Relaxed structures: Pm-3m MgAg(100) on Pm-3n W(100)

5 cells of MgAg(100) on 2 of W(100), with [02-1] along [011]; the film is strained by −3.0% and −3.0% in the plane and +5.0% along its normal. The learned potential PET-MAD placed the film on the substrate, for up to three pairs of terminations. DFT then relaxed up to 6 Å on each side of the interface, with the rest of the substrate held and the rest of the film rigid, and the same atoms of each slab alone.

The strained slab of Pm-3m MgAg(100) alone (20 Ag and 20 Mg atoms), relaxed in r2SCAN+rVV10:
40
Lattice="5.037 5.037 0 -5.037 5.037 0 0 0 25.6" pbc="T T F"
Ag 0.626 1.529 6.942
Ag -2.396 2.537 6.942
Ag 1.634 4.551 6.942
Ag -1.388 5.559 6.942
Ag -0.381 8.581 6.942
Mg -0.381 3.544 8.592
Mg -3.403 4.551 8.592
Mg 3.649 5.559 8.592
Mg 0.626 6.566 8.592
Mg -2.396 7.573 8.592
Ag 0.626 1.529 10.301
Ag -2.396 2.536 10.301
Ag 1.634 4.551 10.301
Ag -1.389 5.559 10.301
Ag -0.381 8.581 10.301
Mg -0.381 3.544 11.955
Mg -3.403 4.551 11.955
Mg 3.649 5.558 11.955
Mg 0.627 6.566 11.955
Mg -2.396 7.573 11.955
Ag 0.627 1.529 13.68
Ag -2.396 2.536 13.68
Ag 1.634 4.551 13.68
Ag -1.388 5.558 13.68
Ag -0.381 8.581 13.68
Mg -0.381 3.543 15.373
Mg -3.403 4.55 15.373
Mg 3.649 5.558 15.373
Mg 0.626 6.565 15.373
Mg -2.396 7.573 15.373
Ag 0.626 1.531 17.11
Ag -2.396 2.538 17.11
Ag 1.634 4.553 17.11
Ag -1.389 5.56 17.11
Ag -0.381 8.583 17.11
Mg -0.382 3.544 18.746
Mg -3.404 4.551 18.746
Mg 3.648 5.559 18.746
Mg 0.626 6.566 18.746
Mg -2.397 7.574 18.746

The interface (20 Ag, 20 Mg and 40 W atoms), relaxed in r2SCAN+rVV10:
80
Lattice="5.037 5.037 0 -5.037 5.037 0 0 0 38.4" pbc="T T F"
W -0.005 2.516 6.545
W -0.005 7.553 6.545
W -5.035 5.037 7.508
W 0.002 5.037 7.508
W -2.515 3.786 7.749
W 2.522 3.786 7.749
W -2.516 6.285 7.748
W 2.521 6.285 7.748
W 0 2.517 8.924
W 0 7.554 8.924
W -2.518 2.519 10.196
W 2.519 2.519 10.196
W -3.785 5.037 10.174
W -1.247 5.035 10.175
W 1.252 5.037 10.174
W 3.79 5.035 10.175
W 0.001 2.517 11.461
W 0.001 7.554 11.461
W 0 0 12.701
W -2.518 3.778 12.701
W 2.519 3.778 12.701
W 0 5.037 12.701
W -2.518 6.296 12.701
W 2.519 6.296 12.701
W 0.006 2.52 14.028
W -0.002 7.553 14.015
W 2.521 2.525 15.21
W -3.784 5.04 15.173
W -1.251 5.029 15.164
W 1.255 5.036 15.215
W 3.783 5.031 15.205
W 2.526 7.527 15.178
W 0.028 2.519 16.616
W -0.015 7.548 16.564
W -2.523 3.762 17.476
W -2.485 6.313 17.614
W 2.503 3.804 17.667
W -0.04 5.042 17.689
W -4.976 5.052 17.682
W 2.566 6.289 17.669
Mg 0.189 7.457 19.307
Mg -0.341 2.742 19.455
Mg -3.133 4.647 20.06
Mg 3.809 5.118 20.198
Ag 1.159 5.05 20.266
Mg 2.489 2.57 20.36
Ag 2.714 7.353 21.444
Ag -1.169 5.528 21.628
Ag 0.678 1.238 21.838
Ag -0.092 8.301 21.864
Mg -0.178 3.385 23.198
Mg 0.878 6.255 23.338
Mg -3.123 4.315 23.355
Mg 3.731 5.307 23.358
Mg -2.235 7.369 23.409
Ag 0.82 1.295 25.024
Ag -2.202 2.302 25.024
Ag 1.828 4.317 25.024
Ag -1.195 5.325 25.024
Ag -0.187 8.347 25.024
Mg -0.187 3.31 26.748
Mg -3.209 4.317 26.748
Mg 3.842 5.325 26.748
Mg 0.82 6.332 26.748
Mg -2.202 7.339 26.748
Ag 0.819 1.296 28.451
Ag -2.204 2.304 28.451
Ag 1.826 4.319 28.451
Ag -1.196 5.326 28.451
Ag -0.189 8.348 28.451
Mg -0.189 3.31 30.189
Mg -3.211 4.317 30.189
Mg 3.841 5.325 30.189
Mg 0.819 6.332 30.189
Mg -2.204 7.34 30.189
Ag 0.819 1.296 31.85
Ag -2.204 2.303 31.85
Ag 1.826 4.318 31.85
Ag -1.196 5.325 31.85
Ag -0.189 8.347 31.85

The strained slab of Pm-3m MgAg(100) alone (20 Ag and 20 Mg atoms), relaxed in r2SCAN+rVV10:
40
Lattice="5.037 5.037 0 -5.037 5.037 0 0 0 25.6" pbc="T T F"
Mg -0.187 3.313 6.982
Mg -3.209 4.32 6.98
Mg 3.842 5.329 6.981
Mg 0.819 6.335 6.981
Mg -2.202 7.344 6.981
Ag 0.821 1.297 8.558
Ag -2.203 2.306 8.56
Ag 1.828 4.322 8.56
Ag -1.196 5.328 8.559
Ag -0.186 8.351 8.559
Mg -0.187 3.313 10.26
Mg -3.209 4.321 10.261
Mg 3.843 5.328 10.26
Mg 0.82 6.336 10.26
Mg -2.202 7.343 10.26
Ag 0.82 1.298 11.927
Ag -2.202 2.306 11.927
Ag 1.827 4.321 11.927
Ag -1.195 5.328 11.927
Ag -0.187 8.35 11.927
Mg -0.187 3.313 13.651
Mg -3.209 4.321 13.651
Mg 3.842 5.328 13.651
Mg 0.82 6.335 13.651
Mg -2.202 7.343 13.651
Ag 0.819 1.3 15.354
Ag -2.204 2.307 15.354
Ag 1.826 4.322 15.354
Ag -1.196 5.329 15.354
Ag -0.189 8.351 15.354
Mg -0.189 3.313 17.092
Mg -3.211 4.321 17.092
Mg 3.841 5.328 17.092
Mg 0.819 6.335 17.092
Mg -2.204 7.343 17.092
Ag 0.819 1.299 18.752
Ag -2.204 2.306 18.752
Ag 1.826 4.321 18.752
Ag -1.196 5.329 18.752
Ag -0.189 8.351 18.752

The interface (20 Ag, 20 Mg and 40 W atoms), relaxed in r2SCAN+rVV10:
80
Lattice="5.037 5.037 0 -5.037 5.037 0 0 0 38.4" pbc="T T F"
W -2.518 2.518 6.924
W -2.518 7.556 6.924
W -3.766 5.031 7.048
W -1.25 5.04 7.045
W 1.271 5.031 7.048
W 3.787 5.04 7.045
W 0 2.517 7.908
W 0 7.554 7.908
W -2.516 3.767 9.376
W 2.521 3.767 9.376
W -5.035 5.037 9.382
W 0.002 5.037 9.382
W -2.519 6.304 9.377
W 2.518 6.304 9.377
W 0.001 2.518 10.549
W 0.001 7.555 10.549
W -2.519 2.519 11.852
W 2.519 2.519 11.852
W -3.778 5.037 11.852
W -1.259 5.037 11.852
W 1.259 5.037 11.852
W 3.778 5.037 11.852
W 0.006 2.509 13.076
W -0.004 7.565 13.085
W 0.002 5.038 14.34
W -2.518 3.775 14.369
W 2.516 3.774 14.385
W -5.036 5.037 14.373
W -2.514 6.299 14.382
W 2.516 6.297 14.369
W 0.002 2.517 15.614
W -0.004 7.554 15.629
W 1.26 5.024 16.819
W -1.254 5.05 16.805
W 2.515 2.532 16.902
W -3.769 5.04 16.868
W 3.783 5.025 16.878
W 2.51 7.552 16.914
W -0.135 2.396 18.045
W 0.125 7.624 18.077
Ag -1.95 6.405 19.316
Ag 1.757 3.665 19.41
Ag -2.304 3.834 19.395
Ag 2.385 6.199 19.401
Ag -4.977 5.036 19.549
Mg -0.017 5.129 20.9
Mg -0.855 2.117 21.208
Mg 0.995 8.019 21.255
Mg 3.216 4.044 21.467
Mg -3.091 6.051 21.549
Ag 1.023 3.175 23.005
Ag -1.897 4.02 22.982
Ag 2.02 6.078 22.958
Ag -0.91 6.988 23.047
Ag -5.007 5.062 23.118
Mg -0.955 2.04 24.758
Mg 3.075 4.055 24.758
Mg 0.052 5.062 24.758
Mg -2.97 6.07 24.758
Mg 1.06 8.084 24.758
Ag 1.06 3.047 26.483
Ag -1.962 4.055 26.483
Ag -4.985 5.062 26.483
Ag 2.067 6.07 26.483
Ag -0.955 7.077 26.483
Mg -0.955 2.039 28.176
Mg 3.074 4.054 28.176
Mg 0.052 5.062 28.176
Mg -2.97 6.069 28.176
Mg 1.06 8.084 28.176
Ag 1.06 3.049 29.912
Ag -1.963 4.057 29.912
Ag -4.985 5.064 29.912
Ag 2.067 6.072 29.912
Ag -0.955 7.079 29.912
Mg -0.956 2.041 31.549
Mg 3.074 4.055 31.549
Mg 0.052 5.063 31.549
Mg -2.971 6.07 31.549
Mg 1.059 8.085 31.549
